Relaxed surfaces of Ga3In4P3Se6 (F222)

Miller indices refer to the conventional cell with roughly a = 17.1 Å, b = 16.9 Å, c = 5.7 Å. A slab's termination, or an adsorbate's site, needn't be the most stable one. Unless it was free, the lattice is the bulk crystal's, which may come from another functional.

A (110) slab (6 Ga, 8 In, 6 P and 12 Se atoms), relaxed in r2SCAN+rVV10:
32
Lattice="5.6006 0 0 0 12.0734 0 0 0 24.8368" pbc="T T F"
P 1.4 2.027 7.042
Se 1.35 9.697 7.085
Se 1.424 5.82 7.468
In 0.304 11.932 7.607
Ga 0.326 3.812 7.988
In 2.626 1.805 9.307
Se 4.344 7.684 9.313
In 2.67 9.707 9.276
P 4.096 11.809 9.329
Ga 2.746 5.845 9.426
Se 4.228 3.88 9.689
Se 1.209 5.699 11.344
In 5.584 11.9 11.392
Se 1.407 1.904 11.546
Ga 5.545 7.812 11.484
P 1.331 9.715 11.459
Se 4.207 3.545 13.29
In 2.783 5.622 13.445
P 4.131 7.807 13.377
Ga 2.744 9.71 13.353
Se 4.009 11.823 13.493
Se 1.428 1.568 15.148
Ga 5.546 11.677 15.411
In 5.426 3.644 15.53
P 1.295 5.713 15.507
Se 1.544 9.838 15.524
In 5.47 7.815 15.561
Ga 3.127 1.636 16.849
In 3.104 5.59 17.23
Se 4.225 11.702 17.368
P 4.201 3.421 17.795
Se 4.15 7.825 17.752

A (010) slab (12 Ga, 16 In, 12 P and 24 Se atoms), relaxed in r2SCAN+rVV10:
64
Lattice="5.6006 0 0 0 17.3493 0 0 0 31.1349" pbc="T T F"
Ga 0 0 6.727
Se 4.562 4.716 8.217
Se 1.039 12.633 8.217
Se 1.656 1.433 8.356
Se 3.945 15.916 8.356
Se 1.849 7.889 8.591
Se 3.752 9.46 8.591
In 0.017 2.922 9.739
In 5.583 14.427 9.739
Ga 2.8 0 9.94
In 3.01 5.783 9.919
In 2.591 11.566 9.919
Ga 0 8.675 10.242
P 4.246 1.353 11.249
P 1.355 15.996 11.249
P 1.452 4.358 11.295
P 4.149 12.992 11.295
P 4.255 7.291 11.553
P 1.346 10.058 11.553
Ga 0 0 12.611
In 2.94 2.917 12.754
Ga 2.8 8.675 12.835
In 2.661 14.433 12.754
In 0.048 5.679 12.937
In 5.552 11.67 12.937
Se 1.281 1.422 14.2
Se 4.32 15.927 14.2
Se 1.575 7.246 14.427
Se 4.026 10.103 14.427
Se 4.214 4.282 14.469
Se 1.387 13.068 14.469
Ga 2.8 0 15.473
Ga 0 8.675 15.662
Se 4.375 1.429 16.708
Se 1.414 4.393 16.665
Se 4.187 12.956 16.665
Se 1.225 15.921 16.708
Se 4.081 7.253 16.935
Se 1.52 10.096 16.935
In 2.849 2.995 18.198
In 2.752 14.354 18.198
Ga 0 0 18.3
In 0.14 5.758 18.381
In 5.461 11.591 18.381
Ga 2.8 8.675 18.524
P 1.455 1.383 19.582
P 4.146 15.966 19.582
P 4.252 4.317 19.84
P 1.348 13.032 19.84
P 1.445 7.322 19.886
P 4.155 10.028 19.886
Ga 2.8 0 20.893
In 0.209 2.891 21.216
Ga 0 8.675 21.195
In 5.391 14.458 21.216
In 2.818 5.753 21.396
In 2.783 11.597 21.396
Se 4.649 0.786 22.544
Se 0.951 16.563 22.544
Se 4.456 7.241 22.779
Se 1.145 10.108 22.779
Se 1.762 3.958 22.918
Se 3.839 13.391 22.918
Ga 2.8 8.675 24.407

A (120) slab (9 Ga, 12 In, 9 P and 18 Se atoms), relaxed in r2SCAN+rVV10 with the first 19 atoms held:
48
Lattice="5.6006 0 0 -2.8003 19.2747 0 0 0 27.4901" pbc="T T F"
In 2.874 17.824 11.796
In 2.874 5.109 11.915
Ga 0 11.467 11.855
P 1.4 0.63 12.436
Se 1.546 13.294 12.363
Se 4.2 7.087 12.762
In -0.073 15.284 13.026
Ga 0 2.418 13.072
Se -1.546 10.731 13.604
P 1.4 17.2 13.745
Se 1.254 4.394 13.886
Ga 2.8 12.707 14.418
In -0.073 19.116 14.464
Se 1.4 8.039 14.729
Se 4.346 1.831 15.127
P -1.4 14.495 15.054
Ga 2.8 3.659 15.635
In 0.073 10.016 15.575
In 2.874 16.575 15.694
Se 4.327 4.425 7.119
Ga -2.075 18.477 8.332
In 3.177 6.291 8.36
P 4.288 8.526 8.488
Se 1.677 1.718 8.62
In 0.01 3.616 9.189
Ga 3.196 9.972 9.873
Se 1.257 18.545 9.873
P 1.359 5.655 9.953
Se -1.347 12.064 10.01
In -0.12 7.618 10.598
Ga 2.877 1.226 10.661
Se -1.466 15.775 10.964
P 4.233 3.043 11.283
Se 1.479 9.535 11.511
Se 4.288 5.619 16.012
P 1.357 12.081 16.21
Se -1.117 18.279 16.682
Ga -0.011 13.883 16.803
In 2.657 7.515 16.887
Se 1.496 3.118 17.546
Ga 0.385 5.176 17.647
P 4.118 9.513 17.562
Se 1.787 15.331 17.916
In 2.683 11.466 18.283
Se -1.893 13.943 18.641
P 1.481 6.649 19.035
In 0.321 8.844 19.154
Se 1.144 10.987 20.266

A (111) slab (9 Ga, 12 In, 9 P and 18 Se atoms), relaxed in r2SCAN+rVV10 with the first 16 atoms held:
48
Lattice="8.852 0 0 0.8858 9.0723 0 0 0 28.4545" pbc="T T F"
Se 7.674 2.101 12.25
Se 5.495 5.145 12.261
P 2.654 8.013 12.31
In 3.594 3.394 12.848
Ga 0.929 6.475 12.781
Se 7.873 7.636 13.853
Se 4.715 1.526 14.129
P 1.768 4.687 14.069
In 8.795 2.932 14.358
In 3.641 9.031 14.428
Ga 6.194 5.961 14.46
P 0.883 1.036 15.73
Se 6.894 4.054 15.824
Se 4.516 7.009 15.9
Ga 2.608 5.447 16.138
In 8.748 8.487 16.204
Se 1.632 2.836 6.977
P 3.035 1.029 7.052
Se 7.39 6.727 7.177
In 5.609 5.195 8.093
Ga 2.812 8.416 8.161
Se 6.474 2.894 8.429
Se 8.617 0.138 8.843
P 3.478 6.273 8.951
In 4.464 1.469 9.147
In 1.765 4.308 9.178
Ga 7.972 7.393 9.365
P 2.748 2.553 10.666
Se 8.747 5.517 10.703
Se 6.237 8.549 10.698
Ga 4.359 6.988 11.075
In 0.8 1.001 11.159
Se 5.958 0.706 17.33
Se 3.721 3.616 17.273
P 0.896 6.496 17.374
Ga 8.097 4.884 17.811
In 1.869 1.864 17.953
P 9.04 3.27 19.184
Se 6.35 5.657 19.341
In 6.196 8.255 19.4
Se 2.685 0.005 19.599
Ga 4.284 4.33 19.566
In 7.19 1.701 19.689
In 1.436 7.48 19.706
Se 5.001 2.48 20.818
P 8.3 8.571 20.907
Se 2.758 5.561 20.969
Ga 9.233 4.443 21.541

A (131) slab (9 Ga, 12 In, 9 P and 18 Se atoms), relaxed in r2SCAN+rVV10 with the first 16 atoms held:
48
Lattice="9.1154 0 0 -2.5808 11.5944 0 0 0 25.2671" pbc="T T F"
In 3.773 8.959 11.03
In 4.588 5.071 11.245
Se 6.515 3.267 11.472
P 5.697 7.352 11.492
Se 4.705 11.4 11.472
In 1.087 6.214 12.446
In 0.181 10.295 12.433
Se 3.697 1.046 12.542
P 1.977 8.553 12.754
Se 2.837 4.466 12.965
Ga 7.395 3.675 13.719
Ga 6.535 7.575 13.686
Se 0.11 2.054 13.834
Ga 5.674 11.37 13.752
P -1.743 9.754 14.015
Se -0.84 5.899 14.237
P 7.641 3.506 7.578
Se 6.683 7.632 7.561
Se 5.683 11.139 7.677
In 5.93 5.266 7.814
In 6.506 1.336 7.984
Se 4.16 0.432 8.165
Se 3.026 8.807 8.544
P 3.665 4.776 8.813
In 1.923 6.632 8.927
In 2.996 2.389 9.151
Ga -0.844 3.798 9.809
Ga 7.337 7.706 9.849
Ga 6.509 11.44 9.846
Se -0.707 9.917 9.954
P -0.104 6.014 10.192
Se 0.841 2.114 10.495
In 4.481 1.142 15.015
Se 4.77 6.893 15.235
In 2.847 8.737 15.151
P 3.869 11.05 15.209
Se 5.716 3.493 15.393
In -0.538 10.043 16.333
In 0.917 2.027 16.589
Se 1.049 8.082 16.795
Se 0.521 4.503 16.884
P 2.98 0.684 16.977
Ga 4.962 11.407 17.198
Ga 7.418 3.689 17.321
Ga 5.977 7.281 17.278
Se 6.425 9.532 17.997
P 8.103 1.632 18.343
Se 6.446 5.536 18.661

A (010) slab (18 Ga, 24 In, 18 P and 36 Se atoms), relaxed in r2SCAN+rVV10 with the first 39 atoms held:
96
Lattice="9.1154 0 0 -3.9539 15.9892 0 0 0 30.0422" pbc="T T F"
Ga 0 0 12.72
Ga 1.721 5.33 12.72
Ga 3.441 10.659 12.72
In 3.622 1.696 12.851
In 7.214 3.633 12.851
In 5.343 7.026 12.851
In -0.181 8.963 12.851
In -2.052 12.356 12.851
In 1.539 14.293 12.851
Se 8.146 1.631 14.314
Se 2.69 3.699 14.314
Se 0.751 6.961 14.314
Se 4.411 9.028 14.314
Se 2.471 12.291 14.314
Se -2.984 14.358 14.314
Se 4.558 0 14.475
Se 6.278 5.33 14.475
Se -1.117 10.659 14.475
Ga 0.86 2.665 15.567
Ga 2.581 7.995 15.567
Ga 4.301 13.324 15.567
Se 5.418 2.665 16.66
Se -1.977 7.995 16.66
Se -0.256 13.324 16.66
Se 1.74 0.756 16.821
Se -0.02 4.574 16.821
Se 3.461 6.086 16.821
Se 1.701 9.903 16.821
Se 5.181 11.416 16.821
Se 3.421 15.233 16.821
In 3.667 1.836 18.284
In 7.169 3.494 18.284
In 5.388 7.165 18.284
In -0.226 8.824 18.284
In -2.007 12.495 18.284
In 1.494 14.154 18.284
Ga 0 0 18.415
Ga 1.721 5.33 18.415
Ga 3.441 10.659 18.415
Ga 0.903 0.56 7.022
Ga 0.812 4.768 7.029
Se -1.118 10.664 8.07
Se 6.197 5.509 8.189
Se 0.687 15.81 8.186
Se 8.286 2.041 8.445
Se 2.551 3.287 8.445
Se 0.904 7.175 8.381
Se -3.138 14.148 8.382
Se 4.278 8.713 8.472
Se 2.607 12.607 8.473
Ga 3.443 10.66 9.509
In 6.335 0.894 9.777
In 4.503 4.433 9.778
In -1.037 6.123 9.807
In 6.424 9.689 9.787
In 0.463 11.63 9.787
In -1.195 15.197 9.804
Ga 2.524 7.761 10.027
Ga 4.361 13.557 10.028
Ga 0.861 2.664 10.072
P 1.796 9.777 11.22
P 5.086 11.543 11.221
P 5.419 2.663 11.335
P 1.7 0.905 11.385
P 0.021 4.424 11.385
P 3.455 6.154 11.393
P -1.92 7.938 11.364
P -0.314 13.383 11.364
P 3.428 15.164 11.394
P 8.286 1.708 19.703
P 6.287 5.354 19.733
P -1.125 10.636 19.733
P -3.125 14.281 19.702
P 4.557 -0.001 19.829
P 2.559 3.601 19.783
P 0.891 7.075 19.767
P 4.27 8.915 19.766
P 2.603 12.387 19.782
Ga 0.857 2.56 21.096
Ga 4.305 13.427 21.096
Ga 2.58 7.996 21.216
In 6.538 0.737 21.259
In 4.424 4.64 21.262
In -1.052 6.337 21.251
In 6.213 9.653 21.251
In 0.737 11.35 21.264
In -1.376 15.251 21.26
Se -0.648 4.007 22.618
Se 5.809 11.982 22.619
Se 1.894 1.22 22.744
Se 6.253 3.006 22.729
Se -1.092 12.982 22.731
Se 3.266 14.767 22.743
Se 3.22 6.28 22.763
Se 1.943 9.712 22.764
Se -1.977 7.996 22.93
